Relaxed surfaces of Sc4TiN4 (I4/m)

Miller indices refer to the conventional cell with roughly a = 7.0 Å, c = 4.5 Å. A slab's termination, or an adsorbate's site, needn't be the most stable one. Unless it was free, the lattice is the bulk crystal's, which may come from another functional.

A (001) slab (20 N, 20 Sc and 5 Ti atoms), relaxed in r2SCAN:
45
Lattice="7.0151 0 0 0 7.0151 0 0 0 23.8996" pbc="T T F"
Ti 0 0 7.427
N 5.002 0.672 7.451
Sc 2.719 1.314 7.492
N 0.672 2.013 7.451
Sc 5.702 2.719 7.492
Sc 1.314 4.296 7.492
N 6.343 5.002 7.451
Sc 4.296 5.702 7.492
N 2.013 6.343 7.451
Sc 4.85 0.755 9.707
N 2.824 1.451 9.667
Sc 0.755 2.165 9.707
N 5.564 2.824 9.667
Ti 3.508 3.508 9.657
N 1.451 4.191 9.667
Sc 6.26 4.85 9.707
N 4.191 5.564 9.667
Sc 2.165 6.26 9.707
Ti 0 0 11.95
N 4.982 0.67 11.95
Sc 2.751 1.343 11.95
N 0.67 2.033 11.95
Sc 5.672 2.751 11.95
Sc 1.343 4.264 11.95
N 6.345 4.982 11.95
Sc 4.264 5.672 11.95
N 2.033 6.345 11.95
Sc 4.85 0.755 14.193
N 2.824 1.451 14.233
Sc 0.755 2.165 14.193
N 5.564 2.824 14.233
Ti 3.508 3.508 14.243
N 1.451 4.191 14.233
Sc 6.26 4.85 14.193
N 4.191 5.564 14.233
Sc 2.165 6.26 14.193
N 5.002 0.672 16.448
Sc 2.719 1.314 16.408
N 0.672 2.013 16.448
Sc 5.702 2.719 16.408
Sc 1.314 4.296 16.408
N 6.343 5.002 16.448
Sc 4.296 5.702 16.408
N 2.013 6.343 16.448
Ti 0 0 16.473

A (001) slab with Sc8 beyond the crystal's formula (40 N, 48 Sc and 10 Ti atoms), relaxed in r2SCAN:
98
Lattice="9.9209 0 0 0 9.9209 0 0 0 26.1495" pbc="T T F"
Sc 7.025 1.089 7.491
Sc 4.076 2.119 7.501
Sc 1.092 2.896 7.493
N 5.97 3.042 7.461
N 3.045 3.953 7.463
Sc 7.803 4.074 7.502
Sc 2.118 5.847 7.502
N 6.876 5.968 7.463
N 3.951 6.879 7.461
Sc 8.829 7.025 7.493
Sc 5.845 7.802 7.501
Sc 2.896 8.832 7.491
Ti 4.96 4.96 7.559
Ti 4.96 0 9.633
N 6.957 0.983 9.625
N 0.986 2.966 9.626
Ti 0 4.96 9.625
N 8.934 6.955 9.626
N 2.964 8.938 9.625
Sc 2.071 0.985 9.743
N 4.015 1.915 9.687
Sc 8.94 2.068 9.741
Sc 5.987 2.907 9.723
Sc 2.912 3.938 9.722
N 8.008 4.012 9.688
N 1.913 5.909 9.688
Sc 7.009 5.982 9.722
Sc 3.934 7.013 9.723
Sc 0.981 7.853 9.741
N 5.906 8.006 9.687
Sc 7.85 8.936 9.743
Sc 7.037 1.006 11.943
N 8.97 1.914 11.946
Sc 3.985 2.061 11.944
Sc 1.015 2.888 11.944
Sc 7.863 3.977 11.945
Sc 2.058 5.944 11.945
Sc 8.906 7.032 11.944
Sc 5.935 7.859 11.944
N 0.951 8.007 11.946
Sc 2.884 8.915 11.943
Ti 0 0 11.959
N 1.925 0.961 11.951
N 5.942 3.047 11.962
N 3.059 3.989 11.957
Ti 4.96 4.96 11.969
N 6.862 5.932 11.957
N 3.979 6.874 11.962
N 7.996 8.96 11.951
Ti 4.96 0 14.191
Sc 2.076 1.006 14.207
N 6.885 0.961 14.198
N 4.01 1.914 14.204
Sc 8.946 2.061 14.206
Sc 5.975 2.888 14.206
N 0.981 3.047 14.188
Sc 2.903 3.977 14.205
N 8.019 3.989 14.193
Ti 0 4.96 14.18
N 1.902 5.932 14.193
Sc 7.018 5.944 14.205
N 8.94 6.874 14.188
Sc 3.946 7.032 14.206
Sc 0.975 7.859 14.206
N 5.911 8.007 14.204
Sc 7.845 8.915 14.207
N 3.036 8.96 14.198
Sc 7.032 0.985 16.407
Sc 3.979 2.068 16.408
Sc 1.026 2.907 16.426
Sc 7.872 3.938 16.427
Sc 2.049 5.982 16.427
Sc 8.895 7.013 16.426
Sc 5.942 7.853 16.408
Sc 2.889 8.936 16.407
Ti 0 0 16.516
N 1.996 0.983 16.524
N 8.976 1.915 16.462
N 5.947 2.966 16.523
N 3.048 4.012 16.461
Ti 4.96 4.96 16.525
N 6.873 5.909 16.461
N 3.974 6.955 16.523
N 0.945 8.006 16.462
N 7.924 8.938 16.524
Sc 9.036 2.119 18.648
Sc 2.842 4.074 18.647
Ti 0 4.96 18.591
Sc 7.079 5.847 18.647
Sc 0.885 7.802 18.648
Sc 2.065 1.089 18.658
Sc 6.053 2.896 18.657
N 1.01 3.042 18.688
N 8.005 3.953 18.687
N 1.916 5.968 18.687
N 8.911 6.879 18.688
Sc 3.868 7.025 18.657
Sc 7.856 8.832 18.658

A (001) slab with N2Sc4Ti beyond the crystal's formula (38 N, 40 Sc and 10 Ti atoms), relaxed in r2SCAN:
88
Lattice="7.0151 0 0 0 14.0302 0 0 0 23.8996" pbc="T T F"
N 0.681 2.045 7.447
N 4.955 7.705 7.407
N 0.653 9.007 7.447
Ti 7.01 14.028 7.431
N 4.994 0.676 7.455
Sc 2.723 1.308 7.5
Sc 5.685 2.706 7.506
Sc 1.283 4.208 7.484
N 6.365 5.038 7.452
Sc 4.352 5.654 7.487
Ti 6.863 7.116 7.469
Sc 2.754 8.396 7.508
Sc 5.671 9.795 7.51
Sc 1.309 11.316 7.499
N 6.333 12.019 7.458
Sc 4.288 12.725 7.499
N 2.006 13.36 7.457
Ti 3.513 3.519 9.648
Sc 4.85 0.757 9.716
N 2.82 1.446 9.668
Sc 0.751 2.162 9.715
N 5.566 2.821 9.67
N 1.459 4.192 9.654
Sc 6.279 4.862 9.7
N 4.191 5.558 9.668
Sc 2.179 6.257 9.744
Sc 4.84 7.771 9.699
N 2.811 8.458 9.677
Sc 0.745 9.166 9.698
N 5.552 9.855 9.68
Ti 3.502 10.515 9.653
N 1.444 11.21 9.668
Sc 6.257 11.871 9.718
N 4.19 12.591 9.67
Sc 2.161 13.275 9.714
Sc 2.744 1.348 11.95
Sc 5.671 2.759 11.948
N 6.348 4.983 11.945
Sc 4.271 5.667 11.95
N 2.036 6.341 11.94
Ti 7.008 7.015 11.946
N 4.985 7.684 11.943
Sc 2.753 8.358 11.947
N 0.667 9.045 11.942
Sc 5.666 9.768 11.949
Ti 0.007 0 11.954
N 4.979 0.674 11.96
N 0.667 2.032 11.955
Sc 1.344 4.257 11.951
Sc 1.349 11.277 11.95
N 6.348 12.001 11.957
Sc 4.262 12.688 11.953
N 2.03 13.362 11.957
Sc 4.836 0.758 14.156
N 2.824 1.457 14.231
Sc 0.736 2.153 14.199
N 5.556 2.824 14.245
N 1.449 4.194 14.23
Sc 6.265 4.853 14.185
N 4.195 5.569 14.231
Sc 2.165 6.258 14.184
Sc 4.854 7.771 14.186
N 2.825 8.454 14.23
Sc 0.758 9.175 14.181
N 5.571 9.835 14.232
Ti 3.513 10.53 14.246
N 1.464 11.191 14.22
Sc 6.27 11.88 14.201
N 4.204 12.587 14.222
Sc 2.175 13.274 14.201
Ti 3.503 3.496 14.252
Sc 2.664 1.361 16.412
N 0.65 1.977 16.448
Sc 5.732 2.807 16.416
Sc 1.33 4.309 16.394
Sc 4.292 5.707 16.399
N 2.021 6.34 16.445
N 5.009 7.685 16.443
Sc 2.727 8.321 16.4
N 0.682 9.026 16.442
Sc 5.706 9.729 16.401
Sc 1.344 11.25 16.39
Sc 4.261 12.649 16.392
Ti 0.152 13.929 16.431
N 6.334 4.97 16.453
Ti 0.005 7.017 16.469
N 6.362 12.038 16.453
N 2.06 13.341 16.492

A (001) slab with Sc4Ti beyond the crystal's formula (36 N, 40 Sc and 10 Ti atoms), relaxed in r2SCAN:
86
Lattice="9.9209 0 0 0 9.9209 0 0 0 23.8996" pbc="T T F"
N 1.933 0.978 7.443
N 8.951 1.936 7.433
N 3.034 4.017 7.418
N 4.002 6.88 7.432
Ti 0.044 0.037 7.463
Sc 7.11 0.903 7.479
Sc 3.859 2.034 7.484
Sc 0.984 2.884 7.507
Sc 7.899 3.895 7.493
Ti 4.708 5.05 7.461
Sc 2.016 5.997 7.539
Sc 9.01 7.121 7.483
Sc 5.947 7.909 7.524
N 0.967 8.031 7.473
Sc 2.869 8.926 7.512
N 8.018 8.953 7.457
Ti 4.966 0.005 9.645
N 3.988 1.949 9.648
N 7.969 3.983 9.645
Ti 9.911 4.967 9.648
Sc 2.056 1 9.719
N 6.891 0.964 9.661
Sc 8.921 2.053 9.705
Sc 5.953 2.904 9.725
N 0.966 3.027 9.677
Sc 2.892 3.975 9.704
N 1.917 5.946 9.699
Sc 7.016 5.943 9.735
N 8.95 6.904 9.667
Sc 3.964 7.015 9.714
Sc 1.005 7.873 9.736
N 5.941 7.965 9.677
Sc 7.863 8.908 9.721
N 3.024 8.957 9.682
Ti 0 0 11.95
N 1.909 0.972 11.946
Sc 7.014 0.984 11.944
N 8.953 1.905 11.935
Sc 3.959 2.065 11.947
Sc 0.989 2.906 11.947
N 5.921 3.047 11.937
N 3.047 4.003 11.95
Sc 7.863 3.956 11.942
Ti 4.96 4.96 11.95
N 6.874 5.918 11.95
Sc 2.058 5.964 11.958
N 4 6.874 11.962
Sc 8.932 7.015 11.953
Sc 5.962 7.856 11.953
N 0.968 8.016 11.964
Sc 2.906 8.937 11.956
N 8.012 8.949 11.953
Sc 2.058 1.013 14.179
N 6.897 0.964 14.218
N 3.98 1.956 14.223
Sc 8.916 2.048 14.164
Sc 5.957 2.906 14.186
N 0.971 3.017 14.233
Sc 2.905 3.978 14.164
N 8.004 3.975 14.2
Sc 7.029 5.946 14.196
N 8.955 6.894 14.223
Sc 3.967 7.017 14.175
Sc 1 7.867 14.195
Sc 7.865 8.921 14.181
N 3.03 8.956 14.239
Ti 0.01 4.954 14.252
N 1.952 5.938 14.254
N 5.933 7.972 14.252
Ti 4.954 9.915 14.254
N 1.903 0.967 16.443
Sc 7.051 0.994 16.388
N 8.954 1.89 16.427
Sc 3.974 2.012 16.376
Sc 0.911 2.8 16.417
Sc 7.905 3.924 16.361
Ti 5.213 4.871 16.438
Sc 2.021 6.026 16.407
Sc 8.937 7.037 16.392
Sc 6.062 7.887 16.416
Sc 2.811 9.018 16.421
Ti 9.877 9.884 16.437
N 5.919 3.041 16.467
N 6.887 5.904 16.481
N 0.97 7.985 16.466
N 7.988 8.943 16.457
